Relaxed crystal structures

PtAg24Sn7 (Imm2), relaxed in r2SCAN:
{"group": "Imm2", "cell": {"a": 9.633, "b": 11.949, "c": 10.303}, "sites": [["Pt", "2a", 0, 0, 0], ["Ag", "4c", 0.2453, 0, 0.1677], ["Ag", "4c", 0.2509, 0, 0.6703], ["Ag", "4d", 0, 0.1202, 0.7555], ["Ag", "4d", 0, 0.1236, 0.2447], ["Ag", "4d", 0, 0.2434, 0.9991], ["Ag", "4d", 0, 0.2496, 0.4963], ["Ag", "4d", 0, 0.3735, 0.7547], ["Ag", "4d", 0, 0.3754, 0.2551], ["Ag", "8e", 0.2452, 0.1215, 0.9179], ["Ag", "8e", 0.25, 0.1256, 0.4159], ["Sn", "2a", 0, 0, 0.4946], ["Sn", "2b", 0, 0.5, 0.0007], ["Sn", "2b", 0, 0.5, 0.5047], ["Sn", "8e", 0.2494, 0.2506, 0.6691]]}

CoAg24Sn7 (Imm2), relaxed in r2SCAN:
{"group": "Imm2", "cell": {"a": 9.607, "b": 11.95, "c": 10.306}, "sites": [["Co", "2a", 0, 0, 0], ["Ag", "4c", 0.2453, 0, 0.1686], ["Ag", "4c", 0.2507, 0, 0.6719], ["Ag", "4d", 0, 0.1194, 0.7605], ["Ag", "4d", 0, 0.1223, 0.2447], ["Ag", "4d", 0, 0.2409, 0.0002], ["Ag", "4d", 0, 0.2489, 0.4978], ["Ag", "4d", 0, 0.373, 0.7556], ["Ag", "4d", 0, 0.3743, 0.2553], ["Ag", "8e", 0.2454, 0.1209, 0.9197], ["Ag", "8e", 0.2498, 0.3741, 0.9169], ["Sn", "2a", 0, 0, 0.4957], ["Sn", "2b", 0, 0.5, 0.0011], ["Sn", "2b", 0, 0.5, 0.5038], ["Sn", "8e", 0.25, 0.2494, 0.1697]]}

Ag24CdSn7 (Imm2), relaxed in r2SCAN:
{"group": "Imm2", "cell": {"a": 9.597, "b": 12.004, "c": 10.387}, "sites": [["Ag", "4c", 0.2489, 0, 0], ["Ag", "4c", 0.2501, 0, 0.4988], ["Ag", "4d", 0, 0.1234, 0.4157], ["Ag", "4d", 0, 0.1247, 0.9199], ["Ag", "4d", 0, 0.2467, 0.1715], ["Ag", "4d", 0, 0.2497, 0.6728], ["Ag", "4d", 0, 0.3738, 0.416], ["Ag", "4d", 0, 0.3747, 0.917], ["Ag", "8e", 0.2492, 0.1238, 0.2539], ["Ag", "8e", 0.2499, 0.3749, 0.2541], ["Cd", "2a", 0, 0, 0.1699], ["Sn", "2a", 0, 0, 0.6726], ["Sn", "2b", 0, 0.5, 0.1695], ["Sn", "2b", 0, 0.5, 0.6693], ["Sn", "8e", 0.2499, 0.2489, 0.002]]}

PdAg24Sn7 (Imm2), relaxed in r2SCAN:
{"group": "Imm2", "cell": {"a": 9.633, "b": 11.948, "c": 10.301}, "sites": [["Pd", "2a", 0, 0, 0], ["Ag", "4c", 0.2453, 0, 0.1675], ["Ag", "4c", 0.2505, 0, 0.6703], ["Ag", "4d", 0, 0.1204, 0.755], ["Ag", "4d", 0, 0.124, 0.2454], ["Ag", "4d", 0, 0.2432, 0.9987], ["Ag", "4d", 0, 0.25, 0.4964], ["Ag", "4d", 0, 0.3729, 0.7546], ["Ag", "4d", 0, 0.3755, 0.2541], ["Ag", "8e", 0.2455, 0.1216, 0.9168], ["Ag", "8e", 0.2499, 0.1256, 0.4158], ["Sn", "2a", 0, 0, 0.494], ["Sn", "2b", 0, 0.5, 0.5039], ["Sn", "2b", 0, 0.5, 0.9997], ["Sn", "8e", 0.2497, 0.2483, 0.1678]]}

RhAg24Sn7 (Imm2), relaxed in r2SCAN:
{"group": "Imm2", "cell": {"a": 9.623, "b": 11.948, "c": 10.289}, "sites": [["Rh", "2a", 0, 0, 0], ["Ag", "4c", 0.2445, 0, 0.1662], ["Ag", "4c", 0.2512, 0, 0.6697], ["Ag", "4d", 0, 0.1197, 0.7557], ["Ag", "4d", 0, 0.1229, 0.2437], ["Ag", "4d", 0, 0.2426, 0.9972], ["Ag", "4d", 0, 0.2491, 0.4957], ["Ag", "4d", 0, 0.3737, 0.7529], ["Ag", "4d", 0, 0.375, 0.2546], ["Ag", "8e", 0.2441, 0.121, 0.9169], ["Ag", "8e", 0.2498, 0.3744, 0.9153], ["Sn", "2a", 0, 0, 0.4935], ["Sn", "2b", 0, 0.5, 0.5029], ["Sn", "2b", 0, 0.5, 0.9996], ["Sn", "8e", 0.2493, 0.248, 0.1675]]}

FeAg24Sn7 (Imm2), relaxed in r2SCAN:
{"group": "Imm2", "cell": {"a": 9.613, "b": 11.961, "c": 10.311}, "sites": [["Fe", "2a", 0, 0, 0], ["Ag", "4c", 0.246, 0, 0.1645], ["Ag", "4c", 0.2503, 0, 0.6676], ["Ag", "4d", 0, 0.1201, 0.7573], ["Ag", "4d", 0, 0.123, 0.2409], ["Ag", "4d", 0, 0.244, 0.9958], ["Ag", "4d", 0, 0.2489, 0.4934], ["Ag", "4d", 0, 0.3734, 0.7504], ["Ag", "4d", 0, 0.3746, 0.2511], ["Ag", "8e", 0.2456, 0.1212, 0.9155], ["Ag", "8e", 0.2499, 0.1258, 0.4122], ["Sn", "2a", 0, 0, 0.4926], ["Sn", "2b", 0, 0.5, 0.4989], ["Sn", "2b", 0, 0.5, 0.9963], ["Sn", "8e", 0.2499, 0.2505, 0.665]]}

FeAg24Sn7 (Imm2), relaxed in LDA:
{"group": "Imm2", "cell": {"a": 9.405, "b": 11.629, "c": 10.065}, "sites": [["Fe", "2a", 0, 0, 0], ["Ag", "4c", 0.2444, 0, 0.1648], ["Ag", "4c", 0.2513, 0, 0.6691], ["Ag", "4d", 0, 0.1199, 0.7579], ["Ag", "4d", 0, 0.1226, 0.243], ["Ag", "4d", 0, 0.2424, 0.9972], ["Ag", "4d", 0, 0.2488, 0.4946], ["Ag", "4d", 0, 0.3732, 0.7523], ["Ag", "4d", 0, 0.3737, 0.2529], ["Ag", "8e", 0.2443, 0.1208, 0.9167], ["Ag", "8e", 0.2499, 0.1253, 0.4133], ["Sn", "2a", 0, 0, 0.4966], ["Sn", "2b", 0, 0.5, 0.5008], ["Sn", "2b", 0, 0.5, 0.9989], ["Sn", "8e", 0.2496, 0.2504, 0.6663]]}

CuAg24Sn7 (Imm2), relaxed in r2SCAN:
{"group": "Imm2", "cell": {"a": 9.59, "b": 11.971, "c": 10.293}, "sites": [["Cu", "2a", 0, 0, 0], ["Ag", "4c", 0.2434, 0, 0.1673], ["Ag", "4c", 0.2509, 0, 0.671], ["Ag", "4d", 0, 0.119, 0.7599], ["Ag", "4d", 0, 0.1229, 0.244], ["Ag", "4d", 0, 0.2421, 0.0005], ["Ag", "4d", 0, 0.2497, 0.4974], ["Ag", "4d", 0, 0.3729, 0.7555], ["Ag", "4d", 0, 0.3747, 0.2552], ["Ag", "8e", 0.2438, 0.1206, 0.9197], ["Ag", "8e", 0.2496, 0.1258, 0.416], ["Sn", "2a", 0, 0, 0.4955], ["Sn", "2b", 0, 0.5, 0.0005], ["Sn", "2b", 0, 0.5, 0.5038], ["Sn", "8e", 0.2491, 0.2497, 0.6701]]}

Ag24InSn7 (Imm2), relaxed in r2SCAN:
{"group": "Imm2", "cell": {"a": 9.606, "b": 12.034, "c": 10.388}, "sites": [["Ag", "4c", 0.2491, 0, 0], ["Ag", "4c", 0.2501, 0, 0.4991], ["Ag", "4d", 0, 0.1243, 0.4168], ["Ag", "4d", 0, 0.1248, 0.9195], ["Ag", "4d", 0, 0.2484, 0.1725], ["Ag", "4d", 0, 0.2497, 0.6734], ["Ag", "4d", 0, 0.3744, 0.4173], ["Ag", "4d", 0, 0.3745, 0.9175], ["Ag", "8e", 0.2494, 0.1241, 0.2541], ["Ag", "8e", 0.25, 0.1249, 0.7546], ["In", "2a", 0, 0, 0.1707], ["Sn", "2a", 0, 0, 0.6716], ["Sn", "2b", 0, 0.5, 0.1701], ["Sn", "2b", 0, 0.5, 0.6702], ["Sn", "8e", 0.2498, 0.2502, 0.5019]]}
